Relaxed structures from a DFT study of EtNH2 adsorbed on hydroxylated anatase TiO2(001), with 4.7 terminal OH per nm²

They can include metastable forms and reference structures, such as a clean host or a free molecule. Learned potentials proposed many of the starting structures, and made any amorphous part.

A slab (C2H19NO78Ti36), relaxed in r2SCAN+rVV10 with the first 63 atoms held:
136
Lattice="11.3252 0 0 0 11.3252 0 0 0 33" pbc="T T F"
H 8.209 0.358 5
H 1.219 0.565 5.51
H 5.074 3.08 5.616
O 7.602 0.597 5.709
H 11.316 2.146 5.725
O 0.296 0.587 5.818
O 3.492 0.589 5.821
H 3.692 1.567 5.768
H 7.426 2.144 5.76
O 11.254 3.138 5.788
O 4.137 3.077 5.883
O 7.269 3.125 5.881
O 0.017 5.879 6.621
O 3.733 5.895 6.627
O 7.56 5.909 6.598
O 11.28 9.149 6.622
O 3.805 9.166 6.598
O 7.571 9.197 6.658
Ti 11.31 4.165 7.205
Ti 3.755 10.856 7.22
Ti 7.536 10.867 7.233
Ti 3.772 4.221 7.28
Ti 7.527 4.213 7.252
Ti 11.322 10.812 7.269
Ti -0.001 7.499 7.414
Ti 3.772 7.538 7.405
Ti 7.549 7.511 7.417
O 9.453 11.131 7.65
O 5.666 11.151 7.643
O 1.909 3.917 7.657
O 9.411 4.004 7.693
O 5.644 4.198 7.778
O 5.663 7.532 7.775
O 9.434 7.519 7.785
O 1.884 7.566 7.78
O 1.871 10.9 7.752
O 3.765 3.738 9.233
O 7.541 3.722 9.218
O 11.323 3.737 9.187
O 7.551 11.246 9.197
O 11.315 11.25 9.237
O 3.781 11.277 9.204
O 3.774 7.502 9.328
O 7.546 7.479 9.333
O 11.324 7.494 9.337
Ti 1.874 3.714 9.639
Ti 9.431 3.734 9.633
Ti 5.655 11.305 9.639
Ti 9.438 11.298 9.65
Ti 5.659 3.75 9.663
Ti 1.887 7.501 9.727
Ti 5.658 7.518 9.728
Ti 9.437 7.51 9.728
Ti 1.89 11.271 9.658
O 1.877 1.839 10.058
O 5.665 1.846 10.059
O 9.434 1.844 10.06
O 1.883 5.615 10.093
O 5.657 5.631 10.125
O 9.435 5.617 10.103
O 1.894 9.389 10.119
O 5.66 9.404 10.093
O 9.427 9.398 10.096
O 5.64 11.283 11.597
O 9.441 11.299 11.638
O 1.876 3.726 11.674
O 5.674 3.726 11.692
O 9.417 3.729 11.681
O 1.872 7.511 11.676
O 5.659 7.516 11.698
O 9.444 7.51 11.687
O 1.888 11.294 11.651
Ti 1.874 9.412 12.044
Ti 5.654 9.409 12.03
Ti 9.447 9.416 12.032
Ti 5.645 1.827 12.065
Ti 1.873 1.852 12.112
Ti 9.448 1.864 12.104
Ti 1.873 5.605 12.098
Ti 5.664 5.589 12.118
Ti 9.442 5.601 12.123
O 3.768 9.421 12.437
O 7.547 9.425 12.419
O 11.323 9.438 12.441
O 7.543 1.813 12.501
O 3.773 1.866 12.525
O 11.312 1.856 12.548
O 3.778 5.632 12.529
O 11.319 5.61 12.546
O 7.541 5.644 12.573
O 5.664 1.347 13.947
O 1.893 5.978 14.009
O 1.882 9.381 13.998
O 5.663 9.422 13.98
O 9.431 9.371 13.975
O 1.912 1.592 14.061
O 9.382 1.652 14.096
O 5.638 5.741 14.123
O 9.447 5.844 14.081
Ti 7.549 9.371 14.332
Ti 7.526 1.33 14.432
Ti 3.769 9.397 14.353
Ti 11.319 9.413 14.382
Ti 3.787 1.367 14.491
Ti 7.557 6.041 14.54
Ti 0.011 6.088 14.532
Ti 3.773 6.066 14.483
Ti 0.006 1.418 14.559
O 3.812 7.738 15.121
O 7.528 7.736 15.131
O 7.596 11.01 15.138
O 11.305 7.769 15.179
O 3.752 11.016 15.171
O 11.29 11.016 15.203
O 7.088 2.446 15.882
O 0.004 2.508 15.872
O 4.14 2.463 15.862
H 3.881 3.43 15.937
H 0.213 4.001 15.885
H 7.323 4.051 15.919
O 3.438 4.929 15.911
O 0.213 5.016 15.944
H 6.12 2.424 16.05
O 7.6 4.999 15.998
H 2.502 4.932 16.174
H 10.109 2.881 16.73
H 8.45 2.766 17.091
N 9.338 3.172 17.421
H 9.23 4.186 17.353
H 10.562 0.849 18.017
H 8.855 0.718 18.469
C 9.811 1.17 18.741
C 9.709 2.681 18.772
H 10.664 3.14 19.028
H 8.957 3.026 19.482
H 10.095 0.793 19.723
